Relaxed structures: Al0.1875Ga0.8125N/In0.1875Al0.3125Ga0.5N on Al0.1875Ga0.8125N(0001)

Each layer is strained to the substrate's lattice, and an alloy is one quasirandom cell.

Bulk In0.1875Al0.3125Ga0.5N, strained in its (0001) plane (5 Al, 8 Ga, 3 In and 16 N atoms), relaxed in r2SCAN+rVV10:
32
Lattice="6.334 0 0 -3.167 5.4854 0 0 0 10.5433" pbc="T T T"
N 1.722 0.838 0.537
N -0.001 3.789 0.649
N 3.176 3.645 0.739
N 4.635 0.843 0.844
Al 3.145 1.811 1.337
Al -1.569 4.585 1.28
Al 1.573 4.553 1.349
In 0.056 1.825 1.375
N 3.129 1.82 3.239
N -1.584 4.588 3.189
N 1.571 4.553 3.268
N 0.008 1.821 3.472
Ga 4.714 0.914 3.942
Ga 3.186 3.651 3.894
Ga 1.597 0.885 3.999
Ga -0.034 3.676 3.963
N 3.31 3.632 5.837
N 4.736 1.02 5.884
N -0.137 3.646 5.896
N 1.59 0.861 5.954
Ga 0.003 1.844 6.554
Ga 3.158 1.854 6.562
Al -1.591 4.561 6.587
In 1.6 4.551 6.59
N 0.125 1.87 8.528
N 3.044 1.884 8.505
N -1.596 4.603 8.517
N 1.598 4.467 8.676
Al 1.601 0.912 9.172
Ga -0.016 3.667 9.24
In 4.738 0.949 9.288
Ga 3.184 3.647 9.286

A superlattice of the two layers (14 Al, 30 Ga, 4 In and 48 N atoms), relaxed in r2SCAN:
96
Lattice="6.334 0 0 -3.167 5.4854 0 0 0 31.2544" pbc="T T T"
N 3.157 3.608 0.613
N 1.584 0.936 0.689
N 4.721 0.938 0.667
N -0.016 3.628 0.659
Al -0.017 1.819 1.237
Al 3.156 1.826 1.273
Ga -1.604 4.558 1.289
Ga 1.578 4.561 1.276
N -0.012 1.823 3.136
N 3.158 1.869 3.172
N -1.631 4.543 3.237
N 1.612 4.543 3.229
Ga 1.572 0.918 3.821
Ga 4.742 0.916 3.821
Ga -0.008 3.641 3.835
Al 3.157 3.644 3.842
N 3.161 3.648 5.739
N 1.576 0.912 5.776
N 4.746 0.912 5.777
N -0.005 3.648 5.788
Ga -0.006 1.82 6.433
Ga 3.161 1.825 6.42
Ga -1.594 4.565 6.418
Ga 1.583 4.565 6.419
N -0.001 1.82 8.386
N 3.166 1.82 8.374
N -1.584 4.57 8.38
N 1.583 4.57 8.381
Ga 1.584 0.912 9.041
Ga 4.749 0.913 9.04
Ga 3.167 3.649 9.019
Ga 0 3.651 9.028
N 1.588 0.951 11.011
N 4.753 0.951 11.009
N 0.004 3.614 10.987
N 3.17 3.612 10.965
Al 0.003 1.824 11.609
Al 3.172 1.832 11.601
Ga -1.587 4.562 11.605
Ga 1.595 4.563 11.604
N 0.005 1.829 13.513
N 3.175 1.881 13.497
N -1.62 4.544 13.555
N 1.635 4.546 13.553
Ga 1.61 0.912 14.148
Ga 4.738 0.91 14.158
Al 3.173 3.65 14.191
Ga 0.01 3.672 14.165
N 1.719 0.848 16.085
N 4.635 0.846 16.101
N 3.173 3.656 16.122
N 0.013 3.799 16.104
Al 3.173 1.823 16.734
Al -1.569 4.581 16.719
Al 1.587 4.577 16.745
In 0.014 1.826 16.786
N 3.168 1.829 18.648
N -1.573 4.586 18.625
N 1.59 4.579 18.676
N 0.02 1.83 18.89
Ga 3.196 3.66 19.317
Ga 1.619 0.897 19.401
Ga 4.735 0.926 19.384
Ga -0.014 3.686 19.379
N 4.746 1.027 21.327
N 3.316 3.637 21.268
N -0.124 3.654 21.321
N 1.602 0.869 21.372
Ga 0.017 1.852 21.982
Ga 3.164 1.86 21.995
Al -1.582 4.569 22.011
In 1.609 4.555 22.028
N 3.046 1.889 23.945
N 0.131 1.875 23.966
N -1.591 4.61 23.952
N 1.601 4.472 24.12
Al 1.603 0.916 24.618
In 4.743 0.957 24.722
Ga -0.015 3.672 24.681
Ga 3.19 3.653 24.726
N 1.715 0.838 26.537
N -0.01 3.79 26.641
N 3.174 3.647 26.73
N 4.631 0.846 26.825
Al 3.144 1.812 27.326
Al -1.574 4.584 27.285
Al 1.569 4.556 27.325
In 0.046 1.827 27.372
N 3.128 1.817 29.234
N -1.594 4.578 29.213
N 1.563 4.551 29.24
N -0.013 1.817 29.476
Ga 4.701 0.891 29.95
Ga 3.155 3.648 29.901
Ga 1.59 0.892 29.99
Ga -0.021 3.677 29.965

A superlattice of the two layers (10 Al, 34 Ga, 4 In and 48 N atoms), relaxed in r2SCAN:
96
Lattice="6.334 0 0 -3.167 5.4854 0 0 0 31.2544" pbc="T T T"
N -0.02 1.827 0.587
N 3.153 1.874 0.625
N -1.641 4.541 0.572
N 1.604 4.547 0.801
Ga 1.567 0.905 1.234
Ga 4.735 0.931 1.292
Ga -0.039 3.647 1.283
Al 3.171 3.651 1.291
N 1.575 0.908 3.196
N 4.743 0.921 3.232
N -0.019 3.649 3.229
N 3.174 3.649 3.18
Ga 1.583 4.564 3.839
Ga -0.003 1.823 3.866
Ga 3.155 1.828 3.857
Ga -1.595 4.57 3.866
N -0.001 1.823 5.811
N 3.159 1.825 5.802
N -1.589 4.574 5.815
N 1.582 4.57 5.8
Ga -0.002 3.654 6.448
Ga 3.162 3.652 6.449
Ga 1.581 0.916 6.466
Ga 4.745 0.913 6.454
N 1.586 0.952 8.424
N 4.747 0.952 8.417
N 0 3.617 8.398
N 3.166 3.614 8.393
Al -0.001 1.825 9.005
Al 3.168 1.828 9.017
Ga -1.587 4.567 9.021
Ga 1.586 4.569 9.02
N 0 1.829 10.89
N 3.172 1.871 10.91
N -1.616 4.55 10.968
N 1.622 4.552 10.967
Ga 1.587 0.923 11.556
Ga 4.753 0.92 11.566
Al 3.169 3.65 11.569
Ga 0.005 3.651 11.573
N 1.589 0.922 13.501
N 4.758 0.917 13.518
N 0.01 3.655 13.519
N 3.169 3.655 13.461
Ga 3.169 1.835 14.148
Ga -1.583 4.574 14.131
Ga 0.01 1.828 14.158
Ga 1.596 4.57 14.16
N 0.018 1.83 16.102
N 3.169 1.831 16.096
N -1.575 4.584 16.072
N 1.595 4.575 16.127
Ga 4.761 0.938 16.744
Ga -0.013 3.657 16.739
Ga 3.199 3.658 16.738
Ga 1.592 0.911 16.76
N 1.592 0.873 18.731
N 4.763 1.035 18.685
N -0.124 3.635 18.68
N 3.314 3.636 18.668
Ga 0.022 1.85 19.371
Ga 3.167 1.853 19.353
Al -1.576 4.568 19.37
In 1.599 4.561 19.381
N 0.135 1.873 21.34
N 3.051 1.882 21.299
N -1.583 4.609 21.306
N 1.603 4.471 21.47
Al 1.611 0.913 21.971
Ga -0.009 3.673 22.037
In 4.744 0.952 22.083
Ga 3.193 3.65 22.07
N 1.725 0.836 23.879
N -0.002 3.791 23.99
N 3.178 3.646 24.072
N 4.638 0.845 24.185
Al -1.569 4.585 24.621
In 0.06 1.827 24.709
Al 3.146 1.812 24.67
Al 1.575 4.553 24.681
N -1.591 4.585 26.534
N 3.12 1.819 26.571
N 1.565 4.547 26.598
N 0.003 1.819 26.807
Ga 3.175 3.646 27.233
Ga 1.592 0.886 27.338
Ga 4.706 0.908 27.258
Ga -0.036 3.673 27.297
N 4.716 1.007 29.192
N -0.143 3.641 29.233
N 3.287 3.624 29.182
N 1.581 0.86 29.302
Ga -0.029 1.829 29.871
Ga 3.16 1.841 29.908
Al -1.605 4.553 29.91
In 1.583 4.558 29.942
